Relaxed structures: Ia-3 Gd2O3(110) on I-42d ZnSiAs2(110)

2 cells of Gd2O3(110) on 4 of ZnSiAs2(110), with [001] along [001]; the film is strained by +4.4% and +1.7% in the plane and −1.9% along its normal. The learned potential PET-MAD placed the film on the substrate, for up to three pairs of terminations. DFT then relaxed up to 6 Å on each side of the interface, with the rest of the substrate held and the rest of the film rigid, and the same atoms of each slab alone.

The interface (96 As, 80 Gd, 120 O, 48 Si and 48 Zn atoms), relaxed in r2SCAN+rVV10:
392
Lattice="-8.8246 6.4012 0 -9.2866 -12.8024 0 0 0 53.76" pbc="T T F"
As -14.651 -8.861 6.538
As -7.917 -8.861 6.538
As -10.008 -2.459 6.538
As -3.274 -2.459 6.538
As -12.386 -5.805 6.843
As -5.652 -5.805 6.843
As -7.743 0.596 6.843
As -1.009 0.596 6.843
Zn -9.992 -9.789 7.337
Zn -12.082 -3.388 7.337
Zn -5.348 -3.388 7.337
Zn -7.439 3.013 7.337
Si -14.457 -6.778 7.36
Si -7.723 -6.778 7.36
Si -9.814 -0.377 7.36
Si -3.08 -0.377 7.36
Zn -13.757 -9.53 8.781
Zn -7.023 -9.53 8.781
As -15.84 -5.607 8.834
As -9.106 -5.607 8.834
Zn -9.114 -3.129 8.781
Zn -2.38 -3.129 8.781
As -11.197 0.794 8.834
As -4.463 0.794 8.834
Si -18.076 -6.414 8.87
Si -11.342 -6.414 8.87
Si -13.432 -0.013 8.87
Si -6.698 -0.013 8.87
As -11.429 -8.779 8.975
As -13.52 -2.378 8.975
As -6.786 -2.377 8.975
As -8.876 4.024 8.975
As -10.335 -11.985 10.827
As -12.426 -5.583 10.827
As -5.692 -5.583 10.827
As -7.783 0.818 10.827
Si -10.335 -9.62 10.889
As -8.097 -8.841 10.905
Zn -14.727 -6.393 10.892
Zn -7.993 -6.393 10.892
Si -12.426 -3.218 10.889
Si -5.692 -3.218 10.889
As -10.187 -2.44 10.905
As -3.454 -2.44 10.905
Zn -10.083 0.008 10.892
Zn -3.349 0.008 10.892
Si -7.782 3.183 10.889
As -5.544 3.961 10.905
As -11.464 -8.842 12.801
As -13.555 -2.441 12.801
As -6.821 -2.441 12.801
As -8.912 3.96 12.801
Si -6.965 -9.602 12.851
Zn -11.377 -6.401 12.851
Zn -4.643 -6.401 12.851
As -15.818 -5.561 12.901
As -9.084 -5.561 12.901
Si -9.056 -3.201 12.851
Si -2.322 -3.201 12.851
Zn -6.734 0 12.851
Zn 0 0 12.851
As -11.175 0.841 12.901
As -4.441 0.841 12.901
Si -4.412 3.201 12.851
Zn -10.332 -9.602 14.828
As -14.773 -8.761 14.778
As -8.039 -8.761 14.778
Si -14.744 -6.401 14.828
Si -8.01 -6.401 14.828
Zn -12.423 -3.201 14.828
Zn -5.689 -3.201 14.828
As -10.129 -2.36 14.778
As -3.395 -2.36 14.778
Si -10.101 0 14.828
Si -3.367 0 14.828
Zn -7.779 3.201 14.828
As -12.51 -5.641 14.878
As -5.776 -5.641 14.878
As -7.866 0.76 14.878
As -1.132 0.76 14.878
Zn -6.965 -9.602 16.805
Si -11.377 -6.401 16.805
Si -4.643 -6.401 16.805
As -15.877 -5.641 16.755
As -9.143 -5.641 16.755
Zn -9.056 -3.201 16.805
Zn -2.322 -3.201 16.805
Si -6.734 0 16.805
Si 0 0 16.805
As -11.233 0.76 16.755
As -4.499 0.76 16.755
Zn -4.412 3.201 16.805
As -11.406 -8.761 16.855
As -13.496 -2.36 16.855
As -6.762 -2.36 16.855
As -8.853 4.041 16.855
As -10.36 -11.962 18.732
As -12.451 -5.561 18.732
As -5.717 -5.561 18.732
As -7.808 0.84 18.732
Si -10.332 -9.602 18.782
As -8.097 -8.842 18.832
Zn -14.744 -6.401 18.782
Zn -8.01 -6.401 18.782
Si -12.423 -3.201 18.782
Si -5.689 -3.201 18.782
As -10.188 -2.441 18.832
As -3.454 -2.441 18.832
Zn -10.101 0 18.782
Zn -3.367 0 18.782
Si -7.779 3.201 18.782
As -5.545 3.96 18.832
As -11.464 -8.842 20.709
As -13.555 -2.441 20.709
As -6.821 -2.441 20.709
As -8.912 3.96 20.709
Si -6.965 -9.602 20.759
Zn -11.377 -6.401 20.759
Zn -4.643 -6.401 20.759
As -15.818 -5.561 20.809
As -9.084 -5.561 20.809
Si -9.056 -3.201 20.759
Si -2.322 -3.201 20.759
Zn -6.734 0 20.759
Zn 0 0 20.759
As -11.175 0.841 20.809
As -4.441 0.841 20.809
Si -4.412 3.201 20.759
Zn -10.332 -9.602 22.736
As -14.773 -8.761 22.686
As -8.039 -8.761 22.686
Si -14.744 -6.401 22.736
Si -8.01 -6.401 22.736
Zn -12.423 -3.201 22.736
Zn -5.689 -3.201 22.736
As -10.129 -2.36 22.686
As -3.395 -2.36 22.686
Si -10.101 0 22.736
Si -3.367 0 22.736
Zn -7.779 3.201 22.736
As -12.51 -5.641 22.786
As -5.776 -5.641 22.786
As -7.866 0.76 22.786
As -1.132 0.76 22.786
As -15.891 -5.621 24.63
As -9.172 -5.611 24.623
As -4.522 0.779 24.632
Si -9.293 -12.786 24.739
Zn -13.698 -9.587 24.727
Zn -6.975 -9.587 24.749
As -11.399 -8.762 24.741
Si -11.383 -6.403 24.716
Zn -2.323 -3.193 24.739
As -13.483 -2.364 24.747
As -6.761 -2.357 24.733
Si -13.46 -0.009 24.695
Si -6.758 -0.004 24.722
As -11.237 0.761 24.657
As -8.864 4.053 24.731
Zn -9.068 -3.155 24.783
Zn -14.772 -6.399 26.61
Zn -8.063 -6.44 26.58
As -5.787 -5.561 26.559
Si -12.331 -3.196 26.635
Si -5.626 -3.208 26.608
Zn -3.366 0.02 26.602
As -7.885 0.82 26.647
Si -7.778 3.185 26.627
As -10.359 -11.952 26.714
Si -10.359 -9.563 26.699
As -12.466 -5.554 26.651
As -5.559 3.965 26.747
As -8.086 -8.868 26.823
As -3.407 -2.408 26.792
Zn -10.248 0.055 26.762
As -10.105 -2.41 26.923
As -13.5 -2.464 28.526
Zn -6.579 -0.085 28.515
As -11.519 -8.839 28.626
Zn -17.888 -6.51 28.641
Zn -11.252 -6.37 28.644
Zn -4.735 -6.421 28.561
As -8.969 -5.689 28.65
Si -15.649 -3.381 28.645
As -6.66 -2.546 28.583
As -4.377 0.815 28.626
Si -4.455 3.091 28.642
As -8.844 3.876 28.585
As -15.655 -5.648 28.706
Si -8.82 -3.448 28.722
Si -11.092 3.145 28.715
As -11.31 0.863 28.803
O -5.129 3.611 30.1
O -7.298 -9.276 30.155
O -2.834 -2.629 30.198
O -9.293 -2.997 30.265
O -5.589 -6.029 30.419
O -7.159 0.245 30.374
Gd -11.638 -3.451 30.487
Gd -2.556 -0.152 30.525
Gd -9.589 -10.231 30.576
Gd -13.855 -6.961 30.581
O -11.983 -5.763 30.577
Gd -4.869 -3.964 30.557
Gd -9.334 -0.541 30.557
O -0.362 0.167 30.566
Gd -7.69 -7.051 30.835
Gd -7.469 2.437 30.796
O -11.576 -10.846 31.172
O -9.58 -8.159 31.198
O -11.259 -1.401 31.23
O -9.36 1.499 31.218
O -6.112 -2.851 32.021
O -15.165 -6.034 32.072
O -13.035 -3.202 32.145
Gd -13.081 -0.671 32.132
O -3.941 -0.041 32.194
Gd -4.038 2.575 32.205
O -8.795 -5.672 32.325
Gd -6.206 -0.49 32.309
O -8.523 3.906 32.307
Gd -10.821 -6.854 32.354
O -3.875 -4.693 32.433
Gd -15.26 -3.683 32.361
Gd -10.568 2.776 32.393
O -12.999 -7.934 32.453
Gd -17.382 -6.644 32.549
O -8.628 -10.692 32.606
Gd -8.304 -3.446 32.581
O -8.417 -1.129 32.616
O -6.243 1.904 32.629
O -6.508 -7.761 32.667
Gd -14.08 -6.615 34.042
Gd -5.014 -3.409 34.026
O -9.752 -7.948 34.139
O -12.082 -1.058 34.102
O -9.541 1.67 34.113
O -3.01 2.139 34.111
O -11.854 -5.756 34.201
O -9.891 -3.09 34.239
O -2.789 -2.552 34.206
O -0.83 0.116 34.237
Gd -7.593 2.98 34.245
Gd -7.842 -6.648 34.253
Gd -12.183 -3.464 34.254
Gd -3.118 -0.275 34.277
Gd -10.003 -10.264 34.409
O -16.196 -7.567 34.395
O -14.454 -4.356 34.366
O -7.155 -4.339 34.359
O -5.396 -1.186 34.384
Gd -9.787 -0.672 34.4
O -6.406 -7.531 35.78
O -6.175 2.071 35.78
O -13.355 -7.707 35.87
Gd -11.049 -7.091 35.865
O -4.299 -4.507 35.87
Gd -10.818 2.51 35.865
O -8.422 -10.9 35.986
O -8.191 -1.299 35.986
Gd -8.576 -3.649 36.085
Gd -12.99 -0.449 36.087
Gd -3.935 2.751 36.087
Gd -8.345 5.953 36.085
O -8.964 -6.003 36.187
O -8.733 3.599 36.187
Gd -15.161 -3.41 36.307
O -12.855 -2.793 36.303
Gd -6.105 -0.209 36.307
O -3.8 0.407 36.303
O -10.979 -9.373 36.393
O -10.748 0.229 36.393
Gd -7.357 -6.631 37.722
Gd -7.126 2.971 37.722
O -11.761 -6.139 37.788
O -9.98 -2.931 37.784
O -2.705 -2.938 37.788
O -0.924 0.27 37.784
Gd -9.536 -10.266 37.942
O -16.293 -7.414 37.898
Gd -13.99 -7.038 37.948
O -7.237 -4.213 37.898
Gd -4.934 -3.837 37.948
Gd -9.305 -0.664 37.942
O -14.342 -4.738 37.995
O -5.287 -1.538 37.995
O -7.576 -8.934 38.104
O -5.082 -6.261 38.103
O -7.345 0.668 38.104
O -4.851 3.341 38.103
Gd -12.107 -3.875 38.169
Gd -3.051 -0.674 38.169
O -10.826 -9.186 39.498
O -10.595 0.416 39.498
O -8.631 -6.267 39.58
Gd -8.768 -3.858 39.576
O -8.4 3.335 39.58
Gd -8.537 5.744 39.576
O -13.203 -2.555 39.712
O -4.147 0.645 39.712
Gd -10.896 -6.852 39.803
Gd -15.312 -3.65 39.803
Gd -6.256 -0.449 39.803
Gd -10.665 2.749 39.803
O -8.592 -11.147 39.893
O -8.361 -1.545 39.893
Gd -13.026 -9.843 40.028
O -13.162 -7.434 40.028
O -4.106 -4.234 40.028
Gd -12.795 -0.241 40.028
O -10.967 -4.516 40.109
O -1.911 -1.315 40.109
Gd -9.689 -9.827 41.438
Gd -9.458 -0.225 41.438
O -14.223 -4.767 41.503
O -7.657 -4.242 41.504
O -5.167 -1.567 41.503
O -7.426 5.36 41.504
O -7.454 -8.964 41.611
O -7.222 0.638 41.611
Gd -7.806 -6.664 41.661
O -5.5 -6.289 41.708
Gd -12.26 -3.435 41.665
Gd -3.204 -0.235 41.665
Gd -7.575 2.938 41.661
O -5.269 3.313 41.708
O -11.815 -10.772 41.822
O -10.034 -7.563 41.818
O -11.584 -1.17 41.822
O -9.803 2.038 41.818
Gd -14.442 -7.071 41.884
Gd -5.387 -3.87 41.884
O -8.95 -10.926 43.234
O -10.843 -4.339 43.162
Gd -15.47 -3.908 43.248
O -8.719 -1.325 43.234
O -1.787 -1.138 43.162
Gd -6.414 -0.708 43.248
O -12.829 -7.696 43.392
O -3.773 -4.496 43.392
Gd -8.584 -3.643 43.442
Gd -8.353 5.958 43.442
O -13.407 -2.789 43.537
Gd -12.995 -0.446 43.455
O -4.352 0.412 43.537
Gd -3.94 2.755 43.455
Gd -10.766 -6.566 43.646
Gd -10.535 3.036 43.646
O -8.466 -5.965 43.701
O -8.235 3.637 43.701
O -15.403 -6.207 43.779
O -6.347 -3.007 43.779
O -7.421 -9.301 45.096
Gd -11.834 -3.383 45.104
Gd -2.778 -0.182 45.104
O -7.19 0.301 45.096
O -11.905 -10.653 45.203
O -5.601 -6.141 45.168
O -11.674 -1.051 45.203
O -5.37 3.461 45.168
Gd -9.634 -10.232 45.312
Gd -9.403 -0.63 45.312
O -9.95 -7.894 45.384
Gd -13.95 -7.108 45.41
Gd -4.894 -3.907 45.41
O -9.532 -3.005 45.406
O -0.476 0.195 45.406
O -9.719 1.708 45.384
O -12.016 -5.734 45.483
O -2.961 -2.533 45.483
Gd -7.75 -6.971 45.673
Gd -7.519 2.631 45.673
O -15.334 -6.009 46.746
O -6.278 -2.808 46.746
O -13.189 -3.013 46.756
Gd -13.304 -0.701 46.811
O -4.133 0.188 46.756
Gd -4.249 2.499 46.811
Gd -10.937 -6.831 46.943
Gd -10.706 2.771 46.943
O -8.993 -5.575 46.999
Gd -15.367 -3.549 46.955
Gd -6.312 -0.349 46.955
O -8.762 4.027 46.999
O -12.687 -8.176 47.056
Gd -17.357 -6.52 47.113
O -3.632 -4.975 47.056
Gd -8.301 -3.319 47.113
O -8.727 -10.738 47.256
O -6.529 -7.777 47.328
O -8.496 -1.137 47.256
O -6.298 1.825 47.328

The strained slab of Ia-3 Gd2O3(110) alone (80 Gd and 120 O atoms), relaxed in r2SCAN+rVV10:
200
Lattice="-8.8246 6.4012 0 -9.2866 -12.8024 0 0 0 30.24" pbc="T T F"
O -7.394 -9.427 6.599
O -7.163 0.175 6.599
O -5.77 -5.927 6.746
Gd -11.635 -3.384 6.71
Gd -2.58 -0.183 6.711
O -5.539 3.675 6.746
O -11.831 -10.732 6.786
O -11.6 -1.131 6.786
Gd -9.539 -10.228 6.889
Gd -13.911 -7.105 6.9
O -12.148 -5.633 6.918
Gd -4.856 -3.904 6.9
O -3.092 -2.433 6.918
Gd -9.308 -0.626 6.889
Gd -7.654 -7.217 7.047
O -9.556 -3.048 6.961
O -0.501 0.153 6.961
Gd -7.423 2.385 7.047
O -9.812 -8.069 7.059
O -9.581 1.532 7.059
O -15.237 -6.034 8.206
O -6.181 -2.834 8.206
Gd -13.159 -0.635 8.261
Gd -4.103 2.565 8.261
O -13.012 -3.039 8.364
O -3.956 0.162 8.364
Gd -10.846 -6.779 8.481
O -8.769 -5.754 8.497
Gd -15.282 -3.687 8.515
Gd -6.226 -0.487 8.515
Gd -10.615 2.823 8.481
O -8.538 3.848 8.497
O -12.976 -7.916 8.655
O -3.921 -4.715 8.655
Gd -17.422 -6.695 8.789
Gd -8.367 -3.494 8.789
O -8.693 -10.681 8.862
O -6.571 -7.793 8.87
O -8.462 -1.08 8.861
O -6.34 1.809 8.87
O -9.775 -7.95 10.29
Gd -14.082 -6.603 10.254
Gd -5.026 -3.403 10.254
O -12.061 -1.02 10.252
O -9.544 1.651 10.29
O -3.005 2.18 10.252
Gd -7.855 -6.642 10.449
O -11.859 -5.743 10.405
O -2.803 -2.543 10.405
Gd -7.624 2.96 10.449
Gd -12.194 -3.449 10.451
O -9.909 -3.095 10.469
Gd -3.138 -0.249 10.451
O -0.854 0.105 10.469
O -16.194 -7.572 10.606
O -14.439 -4.382 10.583
O -7.138 -4.372 10.606
O -5.383 -1.181 10.583
Gd -10.03 -10.246 10.651
Gd -9.798 -0.644 10.651
O -6.405 -7.522 11.974
O -6.174 2.08 11.974
O -13.353 -7.698 12.064
Gd -11.047 -7.082 12.059
O -4.298 -4.497 12.064
Gd -10.816 2.52 12.059
O -8.421 -10.891 12.18
O -8.19 -1.289 12.18
Gd -8.575 -3.64 12.279
Gd -12.989 -0.44 12.281
Gd -3.933 2.761 12.281
Gd -8.344 5.962 12.279
O -8.962 -5.993 12.381
O -8.731 3.609 12.381
Gd -15.16 -3.4 12.501
O -12.854 -2.784 12.497
Gd -6.104 -0.2 12.501
O -3.798 0.416 12.497
O -10.978 -9.363 12.587
O -10.747 0.239 12.587
Gd -7.356 -6.622 13.916
Gd -7.125 2.98 13.916
O -11.759 -6.13 13.983
O -9.978 -2.921 13.978
O -2.704 -2.929 13.983
O -0.923 0.279 13.978
Gd -9.534 -10.256 14.136
O -16.292 -7.404 14.092
Gd -13.989 -7.029 14.142
O -7.236 -4.204 14.092
Gd -4.933 -3.828 14.142
Gd -9.303 -0.655 14.136
O -14.341 -4.729 14.189
O -5.285 -1.528 14.189
O -7.574 -8.925 14.298
O -5.081 -6.252 14.297
O -7.343 0.677 14.298
O -4.85 3.35 14.297
Gd -12.105 -3.865 14.364
Gd -3.05 -0.665 14.364
O -10.825 -9.177 15.692
O -10.593 0.425 15.692
O -8.63 -6.258 15.774
Gd -8.767 -3.849 15.77
O -8.399 3.344 15.774
Gd -8.536 5.753 15.77
O -13.201 -2.546 15.906
O -4.146 0.655 15.906
Gd -10.894 -6.843 15.997
Gd -15.31 -3.64 15.997
Gd -6.255 -0.44 15.997
Gd -10.663 2.759 15.997
O -8.591 -11.138 16.087
O -8.36 -1.536 16.087
Gd -13.024 -9.834 16.223
O -13.16 -7.425 16.222
O -4.104 -4.224 16.222
Gd -12.793 -0.232 16.223
O -10.966 -4.506 16.303
O -1.91 -1.306 16.303
Gd -9.687 -9.818 17.632
Gd -9.456 -0.216 17.632
O -14.221 -4.758 17.697
O -7.656 -4.232 17.698
O -5.166 -1.557 17.697
O -7.425 5.37 17.698
O -7.452 -8.955 17.805
O -7.221 0.647 17.805
Gd -7.805 -6.655 17.855
O -5.499 -6.28 17.902
Gd -12.258 -3.426 17.859
Gd -3.203 -0.225 17.859
Gd -7.574 2.947 17.855
O -5.268 3.322 17.902
O -11.813 -10.762 18.016
O -10.033 -7.554 18.012
O -11.582 -1.161 18.016
O -9.802 2.048 18.012
Gd -14.441 -7.061 18.078
Gd -5.385 -3.861 18.078
O -8.949 -10.917 19.428
O -10.841 -4.329 19.356
Gd -15.468 -3.899 19.442
O -8.718 -1.315 19.428
O -1.786 -1.129 19.356
Gd -6.413 -0.698 19.442
O -12.827 -7.687 19.586
O -3.771 -4.486 19.586
Gd -8.583 -3.634 19.637
Gd -12.994 -0.437 19.649
Gd -3.938 2.764 19.649
Gd -8.352 5.968 19.637
O -13.406 -2.779 19.731
O -4.35 0.421 19.731
Gd -10.765 -6.557 19.84
Gd -10.534 3.045 19.84
O -8.465 -5.955 19.895
O -8.234 3.647 19.895
O -15.402 -6.198 19.973
O -6.346 -2.997 19.973
O -7.42 -9.291 21.29
Gd -11.833 -3.374 21.298
Gd -2.777 -0.173 21.298
O -7.189 0.31 21.29
O -11.904 -10.644 21.397
O -5.599 -6.131 21.362
O -11.673 -1.042 21.397
O -5.368 3.47 21.362
Gd -9.633 -10.223 21.506
Gd -9.402 -0.621 21.506
O -9.949 -7.885 21.578
Gd -13.948 -7.098 21.604
Gd -4.893 -3.898 21.604
O -9.53 -2.996 21.6
O -0.475 0.205 21.6
O -9.718 1.717 21.578
O -12.015 -5.724 21.677
O -2.959 -2.524 21.677
Gd -7.748 -6.962 21.867
Gd -7.517 2.64 21.867
O -15.332 -6 22.941
O -13.188 -3.004 22.95
O -6.277 -2.799 22.941
O -4.132 0.197 22.95
Gd -13.303 -0.692 23.005
Gd -4.247 2.509 23.005
Gd -10.936 -6.822 23.137
Gd -15.366 -3.54 23.149
Gd -6.31 -0.339 23.149
Gd -10.705 2.78 23.137
O -12.686 -8.166 23.25
O -8.992 -5.566 23.193
O -3.63 -4.966 23.25
O -8.761 4.036 23.193
Gd -17.355 -6.51 23.307
Gd -8.3 -3.31 23.307
O -8.726 -10.729 23.45
O -6.527 -7.768 23.522
O -8.495 -1.127 23.45
O -6.296 1.834 23.522
